Relaxed crystal structures

Mg2CdN2 (P-3m1), relaxed in r2SCAN+rVV10:
{"group": "P-3m1", "cell": {"a": 3.505, "c": 5.867}, "sites": [["Mg", "2d", "1/3", "2/3", 0.6527], ["Cd", "1a", 0, 0, 0], ["N", "2d", "1/3", "2/3", 0.2694]]}

Mg2CdN2 (R-3m), relaxed in r2SCAN+rVV10:
{"group": "R-3m", "cell": {"a": 3.586, "c": 19.685}, "sites": [["Mg", "6c", 0, 0, 0.2139], ["Cd", "3a", 0, 0, 0], ["N", "6c", 0, 0, 0.1039]]}

Mg2PdTe2 (I-42d), relaxed in r2SCAN+rVV10:
{"group": "I-42d", "cell": {"a": 6.162, "c": 12.301}, "sites": [["Pd", "4a", 0, 0, 0], ["Te", "8d", 0.2725, 0.25, 0.125], ["Mg", "8d", 0.7375, 0.25, 0.125]]}

BiMg2Te2 (P-3m1), relaxed in r2SCAN+rVV10:
{"group": "P-3m1", "cell": {"a": 4.593, "c": 18.52}, "sites": [["Bi", "2d", "1/3", "2/3", 0.0429], ["Te", "2c", 0, 0, 0.2066], ["Mg", "2c", 0, 0, 0.3633], ["Mg", "2d", "1/3", "2/3", 0.75], ["Te", "2d", "1/3", "2/3", 0.5934]]}

Mg2NiN2 (R-3m), relaxed in r2SCAN+rVV10:
{"group": "R-3m", "cell": {"a": 3.625, "c": 17.446}, "sites": [["Mg", "6c", 0, 0, 0.2236], ["Ni", "3a", 0, 0, 0], ["N", "6c", 0, 0, 0.1002]]}

Mg2MnN2 (I4/mmm), relaxed in r2SCAN+rVV10:
{"group": "I4/mmm", "cell": {"a": 3.077, "c": 12.371}, "sites": [["Mg", "4e", 0, 0, 0.3271], ["Mn", "2a", 0, 0, 0], ["N", "4e", 0, 0, 0.152]]}

Mg2CoN2 (Cmme), relaxed in r2SCAN+rVV10:
{"group": "Cmme", "cell": {"a": 4.336, "b": 11.707, "c": 4.41}, "sites": [["Mg", "8m", 0, 0.0851, 0.2446], ["Co", "4g", 0, 0.25, 0.6911], ["N", "8m", 0, 0.0998, 0.7522]]}

CuMg2N2 (I4/mmm), relaxed in r2SCAN+rVV10:
{"group": "I4/mmm", "cell": {"a": 3.062, "c": 11.997}, "sites": [["Cu", "2a", 0, 0, 0], ["Mg", "4e", 0, 0, 0.3331], ["N", "4e", 0, 0, 0.1509]]}

Mg2RhN2 (I4/mmm), relaxed in r2SCAN:
{"group": "I4/mmm", "cell": {"a": 3.039, "c": 12.417}, "sites": [["Mg", "4e", 0, 0, 0.3331], ["Rh", "2a", 0, 0, 0], ["N", "4e", 0, 0, 0.1556]]}

Mg2ZnN2 (Ibam), relaxed in r2SCAN:
{"group": "Ibam", "cell": {"a": 5.3, "b": 8.968, "c": 5.601}, "sites": [["Zn", "4c", 0, 0, 0], ["N", "8j", 0.2185, 0.161, 0], ["Mg", "8g", 0, 0.2894, 0.25]]}

Mg2MnN2 (C2/m), relaxed in r2SCAN+rVV10:
{"group": "C2/m", "cell": {"a": 12.247, "b": 4.281, "c": 9.898, "beta": 114.77}, "sites": [["Mn", "4i", 0.3854, 0, 0.4168], ["Mn", "4i", 0.7836, 0, 0.1027], ["N", "4i", 0.2247, 0, 0.3727], ["N", "4i", 0.5296, 0, 0.3784], ["N", "4i", 0.9445, 0, 0.1243], ["N", "4i", 0.6379, 0, 0.1245], ["Mg", "4i", 0.0389, 0, 0.3522], ["Mg", "4i", 0.7082, 0, 0.3654], ["Mg", "4i", 0.4622, 0, 0.1179], ["Mg", "4i", 0.1213, 0, 0.1221]]}

Mg2MnN2 (C2/m), relaxed in r2SCAN+rVV10:
{"group": "C2/m", "cell": {"a": 9.711, "b": 4.231, "c": 6.161, "beta": 112.55}, "sites": [["Mg", "4i", 0.01, 0, 0.2286], ["Mg", "4i", 0.3325, 0, 0.9275], ["Mn", "4i", 0.3478, 0, 0.4011], ["N", "4i", 0.179, 0, 0.1064], ["N", "4i", 0.4973, 0, 0.7216]]}

Mg2MnN2 (Ibca), relaxed in r2SCAN+rVV10:
{"group": "Ibca", "cell": {"a": 9.842, "b": 9.782, "c": 9.899}, "sites": [["Mn", "16f", 0.3937, 0.1637, 0.3805], ["Mg", "16f", 0.3827, 0.3878, 0.1524], ["Mg", "16f", 0.1529, 0.3861, 0.3892], ["N", "8b", 0.25, 0.25, 0.25], ["N", "8c", 0.9683, 0, 0.25], ["N", "8d", 0.25, 0.9641, 0], ["N", "8e", 0, 0.25, 0.9657]]}

Mg2MnN2 (Ibam), relaxed in r2SCAN+rVV10:
{"group": "Ibam", "cell": {"a": 5.134, "b": 8.997, "c": 5.269}, "sites": [["Mn", "4a", 0, 0, 0.25], ["N", "8j", 0.2014, 0.144, 0], ["Mg", "8g", 0, 0.3008, 0.25]]}

Mg2MnN2 (P-3m1), relaxed in r2SCAN+rVV10:
{"group": "P-3m1", "cell": {"a": 3.337, "c": 11.615}, "sites": [["Mn", "2d", "1/3", "2/3", 0.076], ["N", "2d", "1/3", "2/3", 0.8633], ["Mg", "2c", 0, 0, 0.2522], ["N", "2d", "1/3", "2/3", 0.3721], ["Mg", "2d", "1/3", "2/3", 0.5782]]}

Mg2MnN2 (Immm), relaxed in r2SCAN+rVV10:
{"group": "Immm", "cell": {"a": 2.946, "b": 4.216, "c": 9.075}, "sites": [["Mg", "4i", 0, 0, 0.3183], ["Mn", "2a", 0, 0, 0], ["N", "4j", 0.5, 0, 0.1491]]}
